Relaxed structures from a DFT study of these cases:
- the reaction Ru(tmm)(CO)3 → Ru(tmm)(CO)2* + CO (Ru(tmm)(CO)3 = tricarbonyl(trimethylenemethane)ruthenium) at a full inhibitor layer of bis(dimethylamino)dimethylsilane (bound by SiMe2(NMe2)2 + H* → SiC4H12N* + C2H7N; 1.8 per nm²), less one molecule per cell, on amorphous Al2O3 with 7.2 OH per nm²
- tricarbonyl(trimethylenemethane)ruthenium adsorbed on a full inhibitor layer of bis(dimethylamino)dimethylsilane (bound by SiMe2(NMe2)2 + H* → SiC4H12N* + C2H7N; 1.8 per nm²), less one molecule per cell, on amorphous Al2O3 with 7.2 OH per nm²
- the reaction O-H* + Ru(tmm)(CO)3 → O-Ru(CO)3(tmm·H)* (Ru(tmm)(CO)3 = tricarbonyl(trimethylenemethane)ruthenium) at a full inhibitor layer of bis(dimethylamino)dimethylsilane (bound by SiMe2(NMe2)2 + H* → SiC4H12N* + C2H7N; 1.8 per nm²), less one molecule per cell, on amorphous Al2O3 with 7.2 OH per nm²
- the reaction [C4H12NSi]* + Ru(tmm)(CO)3 → [C4H12NSi]Ru(tmm)(CO)2* + CO (Ru(tmm)(CO)3 = tricarbonyl(trimethylenemethane)ruthenium) at a full inhibitor layer of bis(dimethylamino)dimethylsilane (bound by SiMe2(NMe2)2 + H* → SiC4H12N* + C2H7N; 1.8 per nm²), less one molecule per cell, on amorphous Al2O3 with 7.2 OH per nm²
- the reaction Ru(tmm)(CO)3 → Ru(tmm)(CO)2* + CO (Ru(tmm)(CO)3 = tricarbonyl(trimethylenemethane)ruthenium) at a full inhibitor layer of bis(dimethylamino)dimethylsilane (bound by SiMe2(NMe2)2 + H* → SiC4H12N* + C2H7N; 1.8 per nm²) on amorphous Al2O3 with 7.2 OH per nm²
- the reaction O-H* + Ru(tmm)(CO)3 → O-Ru(CO)3(tmm·H)* (Ru(tmm)(CO)3 = tricarbonyl(trimethylenemethane)ruthenium) at a full inhibitor layer of bis(dimethylamino)dimethylsilane (bound by SiMe2(NMe2)2 + H* → SiC4H12N* + C2H7N; 1.8 per nm²) on amorphous Al2O3 with 7.2 OH per nm²
- tricarbonyl(trimethylenemethane)ruthenium adsorbed on a full inhibitor layer of bis(dimethylamino)dimethylsilane (bound by SiMe2(NMe2)2 + H* → SiC4H12N* + C2H7N; 1.8 per nm²) on amorphous Al2O3 with 7.2 OH per nm²
- the reaction [C4H12NSi]* + Ru(tmm)(CO)3 → [C4H12NSi]Ru(tmm)(CO)2* + CO (Ru(tmm)(CO)3 = tricarbonyl(trimethylenemethane)ruthenium) at a full inhibitor layer of bis(dimethylamino)dimethylsilane (bound by SiMe2(NMe2)2 + H* → SiC4H12N* + C2H7N; 1.8 per nm²) on amorphous Al2O3 with 7.2 OH per nm²

They can include metastable forms and reference structures, such as a clean host or a free molecule. Learned potentials proposed many of the starting structures, and made any amorphous part.

A slab (Al36C11H31NO64RuSi), relaxed in r2SCAN+rVV10 with the first 52 atoms held:
145
Lattice="10.3634 0 0 -0.0736 10.699 0 0 0 30" pbc="T T F"
H 0.559 4.656 6
H 9.607 0.713 6.199
H 5.632 10.403 6.731
O 0.467 5.129 6.829
O 9.748 10.666 6.761
H 9.216 6.821 7.071
O 5.081 10.394 7.52
H 5.85 3.325 7.611
H 1.074 0.032 7.696
O 8.667 6.339 7.703
O 9.895 2.857 7.856
O 7.309 9.059 7.923
O 7.394 1.112 8.008
O 5.21 2.731 8.013
O 2.407 3.369 8.13
Al 9.449 4.684 8.081
Al 1.776 5.05 8.104
O 2.843 6.349 8.106
Al 8.641 10.293 8.097
O 1.708 0.529 8.281
Al 1.059 2.227 8.485
Al 5.694 1.061 8.626
O 7.882 4.029 8.639
O 9.609 8.793 8.656
Al 8.473 2.212 8.85
Al 5.698 9.097 8.78
Al 8.071 7.672 8.858
O 3.776 9.044 9.201
Al 3.864 3.176 9.336
O 0.419 4.942 9.326
O 9.387 0.712 9.424
Al 3.141 7.388 9.432
O 4.031 1.361 9.509
O 6.329 7.542 9.528
Al 2.936 10.63 9.5
O 5.972 10.427 9.972
Al 6.879 4.149 10.114
O 0.801 2.328 10.245
O 5.134 4.168 10.174
Al 10.305 8.272 10.16
O 1.593 7.613 10.329
O 9.011 7.104 10.36
O 7.605 2.534 10.503
O 2.728 4.054 10.619
Al 0.226 0.58 10.739
O 4.096 6.629 10.674
Al 0.954 4.024 10.781
O 1.936 10.629 10.955
O 7.274 5.504 11.122
Al 5.875 6.843 11.183
O 9.971 9.604 11.252
Al 4.009 4.947 11.604
Al 5.902 10.125 11.642
Al 8.89 5.935 11.7
O 10.046 4.542 11.948
Al 8.028 1.815 12.082
Al 1.987 7.264 12.085
O 9.755 1.328 12.219
O 6.368 8.441 12.186
O 4.394 10.532 12.487
O 6.918 0.546 12.566
O 2.475 5.646 12.575
O 5.237 5.966 12.62
O 0.256 7.423 12.656
Al 2.557 10.384 12.695
O 4.522 3.555 12.76
Al 10.086 9.127 12.896
O 2.732 8.528 13.063
O 7.655 3.116 13.192
O 2.308 1.423 13.329
O 8.597 5.926 13.512
O 0.881 10.216 13.533
Al 0.411 1.196 13.717
Al 3.488 2.594 13.825
Al 6.019 3.32 13.771
Al 9.653 4.352 13.801
Al 7.05 8.487 13.863
O 8.799 8.631 13.958
Al 5.291 0.206 14.054
Al 2.261 5.364 14.328
Al 5.124 6.13 14.325
O 0.287 2.906 14.353
Al 9.954 7.027 14.434
O 5.063 1.899 14.501
O 0.534 5.498 14.513
H 1.221 3.252 14.672
O 2.624 3.741 14.798
O 6.484 7.135 14.819
O 6.58 9.969 14.767
O 6.043 4.699 14.906
O 3.496 6.581 14.87
O 3.818 9.994 14.907
O 9.436 0.892 14.957
Al 2.831 8.342 14.95
Al 7.631 5.624 15.12
O 0.97 8.026 15.156
O 8.658 4.145 15.357
Al 8.019 10.644 15.606
Al 9.149 2.501 15.837
O 8.868 6.759 15.93
H 3.779 10.365 15.854
H 0.902 8.133 16.114
O 7.554 1.569 16.249
H 8.574 7.615 16.31
H 2.504 1.777 16.727
H 6.74 1.858 16.663
O 2.831 8.436 16.74
O 8.405 9.422 16.78
H 1.661 0.225 16.87
C 2.402 0.875 17.341
O 10.081 2.451 17.287
H 4.794 1.967 17.409
O 1.448 5.66 17.409
H 5.925 8.759 17.434
N 3.691 0.184 17.461
H 8.828 9.673 17.602
H 10.141 3.243 17.821
O 7.182 5.171 17.798
C 4.698 1.066 18.031
Si 3.53 9.185 17.972
H 5.662 0.557 18.086
C 0.604 5.696 18.174
H 2 1.19 18.312
C 5.262 8.579 18.285
C 8.117 5.363 18.439
H 5.219 7.495 18.436
H 4.435 1.405 19.044
H 5.726 9.016 19.173
H 1.485 9.444 19.35
C 2.48 9.023 19.508
Ru 9.621 5.705 19.552
C 9.362 7.593 19.608
O 9.203 8.726 19.681
H 2.354 7.971 19.782
H 0.598 3.215 20.023
H 9.155 2.956 20.19
C 10 3.622 20.311
H 2.927 9.538 20.363
H 1.662 5.206 21.015
C 9.952 4.643 21.311
C 0.678 5.569 21.284
H 7.786 4.599 21.434
C 8.663 5.229 21.518
H 0.649 6.431 21.939
H 8.577 6.081 22.181

A slab (Al36C11H31NO64RuSi), relaxed in r2SCAN+rVV10 with the first 52 atoms held:
145
Lattice="10.3634 0 0 -0.0736 10.699 0 0 0 30" pbc="T T F"
H 0.559 4.656 6
H 9.607 0.713 6.199
H 5.632 10.403 6.731
O 0.467 5.129 6.829
O 9.748 10.666 6.761
H 9.216 6.821 7.071
O 5.081 10.394 7.52
H 5.85 3.325 7.611
H 1.074 0.032 7.696
O 8.667 6.339 7.703
O 9.895 2.857 7.856
O 7.309 9.059 7.923
O 7.394 1.112 8.008
O 5.21 2.731 8.013
O 2.407 3.369 8.13
Al 9.449 4.684 8.081
Al 1.776 5.05 8.104
O 2.843 6.349 8.106
Al 8.641 10.293 8.097
O 1.708 0.529 8.281
Al 1.059 2.227 8.485
Al 5.694 1.061 8.626
O 7.882 4.029 8.639
O 9.609 8.793 8.656
Al 8.473 2.212 8.85
Al 5.698 9.097 8.78
Al 8.071 7.672 8.858
O 3.776 9.044 9.201
Al 3.864 3.176 9.336
O 0.419 4.942 9.326
O 9.387 0.712 9.424
Al 3.141 7.388 9.432
O 4.031 1.361 9.509
O 6.329 7.542 9.528
Al 2.936 10.63 9.5
O 5.972 10.427 9.972
Al 6.879 4.149 10.114
O 0.801 2.328 10.245
O 5.134 4.168 10.174
Al 10.305 8.272 10.16
O 1.593 7.613 10.329
O 9.011 7.104 10.36
O 7.605 2.534 10.503
O 2.728 4.054 10.619
Al 0.226 0.58 10.739
O 4.096 6.629 10.674
Al 0.954 4.024 10.781
O 1.936 10.629 10.955
O 7.274 5.504 11.122
Al 5.875 6.843 11.183
O 9.971 9.604 11.252
Al 4.009 4.947 11.604
Al 5.887 10.114 11.641
Al 8.89 5.94 11.711
O 10.05 4.547 11.95
Al 8.019 1.813 12.085
Al 1.99 7.259 12.081
O 9.745 1.321 12.219
O 6.371 8.45 12.209
O 4.39 10.534 12.5
O 6.88 0.557 12.579
O 2.477 5.641 12.569
O 5.231 5.973 12.618
O 4.519 3.554 12.748
O 0.266 7.407 12.652
Al 2.556 10.392 12.683
Al 10.104 9.112 12.894
O 2.728 8.532 13.061
O 7.652 3.121 13.178
O 2.317 1.421 13.338
O 8.6 5.918 13.526
O 0.884 10.222 13.526
Al 0.409 1.2 13.715
Al 3.503 2.59 13.824
Al 6.022 3.34 13.755
Al 9.648 4.357 13.805
Al 7.069 8.506 13.898
O 8.818 8.603 13.941
Al 5.375 0.235 14.03
O 0.308 2.92 14.32
Al 2.267 5.352 14.315
Al 5.131 6.149 14.321
O 5.085 1.913 14.49
O 0.546 5.503 14.533
Al 9.949 7.028 14.451
H 1.231 3.251 14.648
O 2.656 3.743 14.812
O 6.485 7.148 14.833
O 6.65 10.013 14.806
O 6.036 4.709 14.884
O 3.487 6.578 14.865
Al 2.832 8.333 14.932
O 3.93 9.954 14.906
O 9.456 0.917 14.972
Al 7.63 5.617 15.17
O 0.963 8.059 15.173
O 8.658 4.123 15.352
Al 8.082 10.651 15.689
Al 9.211 2.519 15.892
O 8.874 6.743 15.945
H 3.943 10.036 15.875
H 0.729 8.407 16.056
H 8.567 7.593 16.333
O 7.696 1.554 16.438
O 3.02 8.557 16.697
H 4.966 1.547 16.774
O 8.512 9.372 16.771
H 7.059 1.787 17.123
H 3.307 3.271 17.233
H 1.001 6.032 17.223
H 9.402 9.34 17.152
O 10.238 2.609 17.274
H 0.332 3.437 17.431
H 1.7 0.034 17.481
O 6.816 5.222 17.465
H 2.698 5.643 17.562
C 4.999 1.298 17.83
C 1.83 6.205 17.918
C 6.286 4.372 18.032
Si 2.292 8.012 18.025
H 5.517 0.385 18.107
H 0.115 0.224 18.223
N 0.78 8.928 18.179
C 3.357 3.001 18.284
C 0.987 10.38 18.292
C 3.919 1.746 18.655
H 2.609 3.443 18.93
H 1.548 5.796 18.892
H 10.024 7.398 19.102
Ru 5.442 3.084 19.157
H 9.319 9.01 19.24
H 1.454 10.663 19.247
C 10.259 8.452 19.25
H 4.334 7.745 19.375
C 3.402 8.305 19.495
H 3.663 9.362 19.572
C 7.06 2.418 19.95
C 4.096 1.533 20.056
H 0.344 8.579 20.247
H 4.625 0.651 20.391
O 7.995 1.982 20.439
H 2.949 7.996 20.439
C 5.031 4.391 20.486
H 3.363 1.94 20.742
O 4.737 5.154 21.285

A slab (Al36C4H25NO61Si), relaxed in r2SCAN+rVV10 with the first 52 atoms held:
128
Lattice="10.3634 0 0 -0.0736 10.699 0 0 0 27.5" pbc="T T F"
H 0.559 4.656 6
H 9.607 0.713 6.199
H 5.632 10.403 6.731
O 0.467 5.129 6.829
O 9.748 10.666 6.761
H 9.216 6.821 7.071
O 5.081 10.394 7.52
H 5.85 3.325 7.611
H 1.074 0.032 7.696
O 8.667 6.339 7.703
O 9.895 2.857 7.856
O 7.309 9.059 7.923
O 7.394 1.112 8.008
O 5.21 2.731 8.013
O 2.407 3.369 8.13
Al 9.449 4.684 8.081
Al 1.776 5.05 8.104
O 2.843 6.349 8.106
Al 8.641 10.293 8.097
O 1.708 0.529 8.281
Al 1.059 2.227 8.485
Al 5.694 1.061 8.626
O 7.882 4.029 8.639
O 9.609 8.793 8.656
Al 8.473 2.212 8.85
Al 5.698 9.097 8.78
Al 8.071 7.672 8.858
O 3.776 9.044 9.201
Al 3.864 3.176 9.336
O 0.419 4.942 9.326
O 9.387 0.712 9.424
Al 3.141 7.388 9.432
O 4.031 1.361 9.509
O 6.329 7.542 9.528
Al 2.936 10.63 9.5
O 5.972 10.427 9.972
Al 6.879 4.149 10.114
O 0.801 2.328 10.245
O 5.134 4.168 10.174
Al 10.305 8.272 10.16
O 1.593 7.613 10.329
O 9.011 7.104 10.36
O 7.605 2.534 10.503
O 2.728 4.054 10.619
Al 0.226 0.58 10.739
O 4.096 6.629 10.674
Al 0.954 4.024 10.781
O 1.936 10.629 10.955
O 7.274 5.504 11.122
Al 5.875 6.843 11.183
O 9.971 9.604 11.252
Al 4.009 4.947 11.604
Al 5.903 10.123 11.64
Al 8.89 5.932 11.697
O 10.053 4.545 11.954
Al 8.023 1.814 12.082
Al 1.983 7.269 12.088
O 9.754 1.333 12.216
O 6.372 8.44 12.186
O 4.395 10.535 12.479
O 6.924 0.535 12.567
O 2.473 5.65 12.573
O 5.238 5.964 12.621
O 0.255 7.433 12.671
Al 2.558 10.387 12.699
O 4.515 3.559 12.759
Al 10.084 9.135 12.901
O 2.73 8.53 13.067
O 7.629 3.117 13.174
O 2.307 1.43 13.323
O 8.609 5.935 13.506
O 0.88 10.223 13.536
Al 0.41 1.205 13.713
Al 3.487 2.597 13.824
Al 6.009 3.33 13.768
Al 9.675 4.36 13.809
Al 7.049 8.498 13.864
Al 5.288 0.212 14.048
O 8.799 8.658 13.98
Al 2.268 5.367 14.325
Al 5.121 6.138 14.324
O 0.299 2.911 14.36
O 5.064 1.904 14.5
O 0.544 5.507 14.527
Al 9.96 7.035 14.455
H 1.23 3.254 14.684
O 2.636 3.748 14.801
O 6.484 7.14 14.808
O 6.569 9.977 14.773
O 9.424 0.903 14.94
O 6.04 4.707 14.914
O 3.495 6.587 14.871
O 3.799 10.015 14.892
Al 2.829 8.351 14.956
Al 7.638 5.625 15.087
O 0.97 8.037 15.18
O 8.643 4.132 15.33
Al 8.035 10.627 15.593
H 3.744 10.406 15.834
Al 9.144 2.509 15.854
O 8.852 6.74 15.931
H 0.89 8.141 16.138
O 7.581 1.53 16.315
H 8.571 7.593 16.323
H 2.388 1.783 16.668
H 6.739 1.826 16.663
O 2.868 8.441 16.743
H 1.603 0.199 16.831
O 8.5 9.417 16.761
C 2.324 0.883 17.288
H 4.686 2.052 17.32
O 10.089 2.623 17.283
N 3.634 0.238 17.408
H 5.899 8.869 17.366
H 8.243 9.515 17.678
H 10.121 1.891 17.896
H 5.583 0.69 18.049
C 4.606 1.168 17.966
Si 3.528 9.246 17.96
H 1.933 1.2 18.264
C 5.292 8.727 18.266
H 5.304 7.659 18.498
H 4.32 1.524 18.966
H 5.765 9.249 19.102
H 1.46 9.367 19.312
C 2.497 9.084 19.503
H 2.494 8.052 19.86
H 2.874 9.716 20.313

A slab (Al36C11H31NO64RuSi), relaxed in r2SCAN+rVV10 with the first 52 atoms held:
145
Lattice="10.3634 0 0 -0.0736 10.699 0 0 0 30" pbc="T T F"
H 0.559 4.656 6
H 9.607 0.713 6.199
H 5.632 10.403 6.731
O 0.467 5.129 6.829
O 9.748 10.666 6.761
H 9.216 6.821 7.071
O 5.081 10.394 7.52
H 5.85 3.325 7.611
H 1.074 0.032 7.696
O 8.667 6.339 7.703
O 9.895 2.857 7.856
O 7.309 9.059 7.923
O 7.394 1.112 8.008
O 5.21 2.731 8.013
O 2.407 3.369 8.13
Al 9.449 4.684 8.081
Al 1.776 5.05 8.104
O 2.843 6.349 8.106
Al 8.641 10.293 8.097
O 1.708 0.529 8.281
Al 1.059 2.227 8.485
Al 5.694 1.061 8.626
O 7.882 4.029 8.639
O 9.609 8.793 8.656
Al 8.473 2.212 8.85
Al 5.698 9.097 8.78
Al 8.071 7.672 8.858
O 3.776 9.044 9.201
Al 3.864 3.176 9.336
O 0.419 4.942 9.326
O 9.387 0.712 9.424
Al 3.141 7.388 9.432
O 4.031 1.361 9.509
O 6.329 7.542 9.528
Al 2.936 10.63 9.5
O 5.972 10.427 9.972
Al 6.879 4.149 10.114
O 0.801 2.328 10.245
O 5.134 4.168 10.174
Al 10.305 8.272 10.16
O 1.593 7.613 10.329
O 9.011 7.104 10.36
O 7.605 2.534 10.503
O 2.728 4.054 10.619
Al 0.226 0.58 10.739
O 4.096 6.629 10.674
Al 0.954 4.024 10.781
O 1.936 10.629 10.955
O 7.274 5.504 11.122
Al 5.875 6.843 11.183
O 9.971 9.604 11.252
Al 4.009 4.947 11.604
Al 5.899 10.119 11.639
Al 8.894 5.927 11.69
O 10.049 4.546 11.946
Al 8.016 1.812 12.088
Al 1.988 7.265 12.079
O 9.737 1.316 12.219
O 6.375 8.436 12.177
O 4.391 10.521 12.47
O 6.91 0.541 12.567
O 2.475 5.648 12.573
O 5.236 5.971 12.62
O 0.264 7.423 12.662
Al 2.555 10.393 12.714
O 4.527 3.567 12.751
Al 10.087 9.132 12.896
O 2.715 8.528 13.063
O 7.643 3.097 13.225
O 2.301 1.427 13.319
O 8.612 5.908 13.504
O 0.858 10.23 13.562
Al 0.371 1.213 13.735
Al 3.482 2.598 13.795
Al 6 3.305 13.793
Al 9.678 4.338 13.813
Al 7.055 8.501 13.853
O 8.805 8.601 13.947
Al 5.283 0.214 14.043
O 0.344 2.935 14.258
Al 2.271 5.371 14.321
Al 5.117 6.138 14.319
Al 9.959 7.031 14.426
O 5.029 1.897 14.471
O 0.542 5.503 14.535
H 1.256 3.262 14.586
O 2.677 3.762 14.805
O 6.488 7.137 14.8
O 6.543 9.949 14.753
O 6.042 4.709 14.914
O 3.497 6.599 14.871
Al 2.823 8.354 14.943
O 3.741 10.039 14.851
O 9.392 0.964 14.999
Al 7.631 5.642 15.053
O 0.97 8.027 15.18
O 8.646 4.149 15.378
Al 7.997 0.003 15.669
H 3.565 10.513 15.736
Al 8.739 2.461 15.899
O 8.851 6.754 15.929
H 0.871 8.146 16.133
H 8.569 7.643 16.25
O 7.38 1.473 16.378
H 1.823 1.705 16.437
H 1.324 0.002 16.479
O 2.881 8.463 16.744
O 8.466 9.408 16.753
C 1.866 0.781 17.023
H 3.883 2.389 17.088
N 3.257 0.391 17.238
O 1.827 5.395 17.202
H 5.772 9.384 17.239
H 6.866 4.102 17.432
H 5.152 1.266 17.54
O 9.559 2.633 17.545
H 7.964 9.375 17.571
C 4.097 1.5 17.691
C 1.058 4.828 17.812
Si 3.416 9.453 17.882
H 1.321 0.964 17.959
H 9.345 1.798 17.977
H 8.247 5.978 17.989
C 5.244 9.248 18.187
H 7 2.599 18.334
C 6.893 3.678 18.435
H 5.441 8.228 18.53
H 3.928 1.754 18.749
H 5.921 3.881 18.898
H 5.649 9.946 18.923
C 8.489 5.546 18.951
Ru 10.194 3.995 19.068
C 7.913 4.316 19.315
H 1.366 9.346 19.271
C 2.437 9.222 19.457
H 8.811 6.254 19.706
C 0.987 2.655 19.796
H 2.586 8.215 19.856
H 2.729 9.935 20.232
O 1.663 1.956 20.395
C 8.434 3.596 20.423
C 0.453 5.146 20.382
H 8.072 2.584 20.569
O 0.843 5.847 21.198
H 8.7 4.114 21.337

A slab (Al36C11H31NO64RuSi), relaxed in r2SCAN+rVV10 with the first 52 atoms held:
145
Lattice="10.3634 0 0 -0.0736 10.699 0 0 0 30" pbc="T T F"
H 0.559 4.656 6
H 9.607 0.713 6.199
H 5.632 10.403 6.731
O 0.467 5.129 6.829
O 9.748 10.666 6.761
H 9.216 6.821 7.071
O 5.081 10.394 7.52
H 5.85 3.325 7.611
H 1.074 0.032 7.696
O 8.667 6.339 7.703
O 9.895 2.857 7.856
O 7.309 9.059 7.923
O 7.394 1.112 8.008
O 5.21 2.731 8.013
O 2.407 3.369 8.13
Al 9.449 4.684 8.081
Al 1.776 5.05 8.104
O 2.843 6.349 8.106
Al 8.641 10.293 8.097
O 1.708 0.529 8.281
Al 1.059 2.227 8.485
Al 5.694 1.061 8.626
O 7.882 4.029 8.639
O 9.609 8.793 8.656
Al 8.473 2.212 8.85
Al 5.698 9.097 8.78
Al 8.071 7.672 8.858
O 3.776 9.044 9.201
Al 3.864 3.176 9.336
O 0.419 4.942 9.326
O 9.387 0.712 9.424
Al 3.141 7.388 9.432
O 4.031 1.361 9.509
O 6.329 7.542 9.528
Al 2.936 10.63 9.5
O 5.972 10.427 9.972
Al 6.879 4.149 10.114
O 0.801 2.328 10.245
O 5.134 4.168 10.174
Al 10.305 8.272 10.16
O 1.593 7.613 10.329
O 9.011 7.104 10.36
O 7.605 2.534 10.503
O 2.728 4.054 10.619
Al 0.226 0.58 10.739
O 4.096 6.629 10.674
Al 0.954 4.024 10.781
O 1.936 10.629 10.955
O 7.274 5.504 11.122
Al 5.875 6.843 11.183
O 9.971 9.604 11.252
Al 4.009 4.947 11.604
Al 5.898 10.127 11.647
Al 8.891 5.936 11.698
O 10.05 4.542 11.955
Al 8.022 1.808 12.081
Al 1.98 7.268 12.086
O 9.757 1.341 12.206
O 6.364 8.441 12.189
O 4.393 10.531 12.505
O 6.942 0.522 12.557
O 2.463 5.644 12.563
O 5.234 5.963 12.618
O 0.25 7.419 12.662
Al 2.553 10.378 12.699
O 4.507 3.565 12.773
Al 10.079 9.123 12.899
O 2.725 8.524 13.072
O 7.628 3.1 13.192
O 2.295 1.424 13.322
O 8.603 5.926 13.507
O 0.873 10.215 13.532
Al 0.401 1.195 13.7
Al 3.48 2.585 13.821
Al 6.003 3.314 13.789
Al 9.662 4.359 13.802
Al 7.045 8.507 13.867
O 8.797 8.63 13.971
Al 5.267 0.19 14.093
Al 2.258 5.362 14.307
Al 5.117 6.136 14.321
O 0.281 2.9 14.372
O 5.044 1.893 14.499
O 0.535 5.498 14.534
Al 9.945 7.032 14.456
H 1.238 3.25 14.664
O 2.598 3.732 14.793
O 6.478 7.142 14.803
O 6.584 9.987 14.787
O 9.391 0.892 14.899
O 6.034 4.706 14.914
O 3.485 6.566 14.866
O 3.805 9.98 14.932
Al 2.821 8.336 14.969
Al 7.625 5.63 15.087
O 0.955 8.032 15.168
O 8.636 4.134 15.33
Al 8.042 10.615 15.647
Al 9.132 2.491 15.791
O 8.844 6.729 15.94
H 3.767 10.35 15.901
H 0.871 8.164 16.123
H 8.569 7.584 16.341
O 7.637 1.533 16.379
H 2.458 1.704 16.622
H 1.616 0.154 16.813
O 2.827 8.384 16.752
O 8.499 9.368 16.763
H 7.228 1.759 17.222
O 10.114 2.582 17.243
C 2.348 0.825 17.27
H 4.786 1.913 17.326
H 0.465 3.232 17.26
N 3.641 0.151 17.424
H 5.864 8.756 17.463
H 7.245 4.138 17.65
H 8.456 9.527 17.71
C 2.055 4.568 17.764
C 4.626 1.061 17.998
Si 3.481 9.163 17.996
H 5.576 0.543 18.143
O 2.909 5.223 18.089
H 1.939 1.17 18.226
H 9.272 5.416 18.271
C 5.219 8.594 18.333
H 5.2 7.517 18.523
C 7.248 3.704 18.646
H 6.339 3.188 18.936
H 4.304 1.455 18.973
H 5.685 9.069 19.198
Ru 9.209 2.737 19.262
C 9.202 5.001 19.273
H 1.373 9.364 19.278
C 8.664 0.961 19.424
C 2.394 9.044 19.501
O 8.206 10.574 19.562
C 7.995 4.363 19.673
H 2.345 8.014 19.863
H 9.833 5.447 20.032
C 0.458 2.492 20.19
H 2.765 9.665 20.32
O 1.415 2.371 20.823
C 8.085 3.611 20.899
H 7.223 3.037 21.215
H 8.7 4.003 21.701

A slab (Al36C10H31NO63RuSi), relaxed in r2SCAN+rVV10 with the first 52 atoms held:
143
Lattice="10.3634 0 0 -0.0736 10.699 0 0 0 30" pbc="T T F"
H 0.559 4.656 6
H 9.607 0.713 6.199
H 5.632 10.403 6.731
O 0.467 5.129 6.829
O 9.748 10.666 6.761
H 9.216 6.821 7.071
O 5.081 10.394 7.52
H 5.85 3.325 7.611
H 1.074 0.032 7.696
O 8.667 6.339 7.703
O 9.895 2.857 7.856
O 7.309 9.059 7.923
O 7.394 1.112 8.008
O 5.21 2.731 8.013
O 2.407 3.369 8.13
Al 9.449 4.684 8.081
Al 1.776 5.05 8.104
O 2.843 6.349 8.106
Al 8.641 10.293 8.097
O 1.708 0.529 8.281
Al 1.059 2.227 8.485
Al 5.694 1.061 8.626
O 7.882 4.029 8.639
O 9.609 8.793 8.656
Al 8.473 2.212 8.85
Al 5.698 9.097 8.78
Al 8.071 7.672 8.858
O 3.776 9.044 9.201
Al 3.864 3.176 9.336
O 0.419 4.942 9.326
O 9.387 0.712 9.424
Al 3.141 7.388 9.432
O 4.031 1.361 9.509
O 6.329 7.542 9.528
Al 2.936 10.63 9.5
O 5.972 10.427 9.972
Al 6.879 4.149 10.114
O 0.801 2.328 10.245
O 5.134 4.168 10.174
Al 10.305 8.272 10.16
O 1.593 7.613 10.329
O 9.011 7.104 10.36
O 7.605 2.534 10.503
O 2.728 4.054 10.619
Al 0.226 0.58 10.739
O 4.096 6.629 10.674
Al 0.954 4.024 10.781
O 1.936 10.629 10.955
O 7.274 5.504 11.122
Al 5.875 6.843 11.183
O 9.971 9.604 11.252
Al 4.009 4.947 11.604
Al 5.901 10.127 11.647
Al 8.891 5.936 11.698
O 10.051 4.542 11.955
Al 8.025 1.807 12.08
Al 1.98 7.267 12.087
O 9.761 1.342 12.205
O 6.363 8.439 12.188
O 4.396 10.531 12.507
O 6.955 0.515 12.551
O 2.464 5.644 12.568
O 5.234 5.962 12.617
O 0.25 7.42 12.664
Al 2.554 10.375 12.698
O 4.505 3.566 12.778
Al 10.078 9.124 12.899
O 2.727 8.523 13.072
O 7.626 3.096 13.194
O 2.296 1.422 13.321
O 8.604 5.927 13.506
O 0.875 10.214 13.531
Al 0.404 1.194 13.698
Al 3.478 2.584 13.822
Al 6.003 3.312 13.79
Al 9.666 4.362 13.801
Al 7.044 8.508 13.865
O 8.796 8.633 13.972
Al 5.257 0.186 14.1
Al 2.259 5.363 14.314
Al 5.119 6.136 14.32
O 0.28 2.898 14.371
O 5.042 1.891 14.5
O 0.536 5.5 14.537
Al 9.946 7.033 14.457
H 1.249 3.251 14.659
O 2.583 3.725 14.793
O 6.479 7.142 14.801
O 6.58 9.987 14.785
O 9.396 0.886 14.898
O 6.036 4.706 14.913
O 3.488 6.566 14.867
O 3.8 9.979 14.936
Al 2.821 8.335 14.971
Al 7.626 5.631 15.085
O 0.956 8.033 15.17
O 8.64 4.135 15.33
Al 8.042 10.612 15.641
Al 9.136 2.489 15.776
O 8.843 6.73 15.939
H 3.766 10.352 15.91
H 0.876 8.155 16.128
H 8.567 7.585 16.34
O 7.643 1.535 16.369
H 2.478 1.717 16.635
H 1.626 0.17 16.816
O 2.828 8.383 16.756
O 8.494 9.367 16.761
H 7.218 1.767 17.202
O 10.126 2.586 17.234
H 0.443 3.262 17.229
C 2.364 0.834 17.275
H 4.804 1.908 17.324
N 3.653 0.15 17.417
H 5.862 8.741 17.467
H 7.297 4.178 17.644
H 8.43 9.522 17.708
C 4.651 1.05 17.989
Si 3.482 9.163 17.998
H 5.599 0.524 18.117
H 1.963 1.17 18.238
H 9.341 5.406 18.31
C 5.217 8.587 18.339
H 5.193 7.511 18.535
C 7.272 3.736 18.635
H 6.345 3.239 18.905
H 4.341 1.434 18.971
H 5.686 9.065 19.201
Ru 9.202 2.712 19.259
C 9.252 4.973 19.302
H 1.371 9.377 19.271
C 8.608 0.951 19.402
C 2.394 9.068 19.502
O 8.118 10.575 19.538
C 8.023 4.362 19.679
H 2.351 8.047 19.888
H 9.886 5.39 20.075
C 0.429 2.402 20.207
H 2.759 9.712 20.307
O 1.362 2.229 20.861
C 8.082 3.588 20.893
H 7.203 3.03 21.191
H 8.696 3.953 21.708
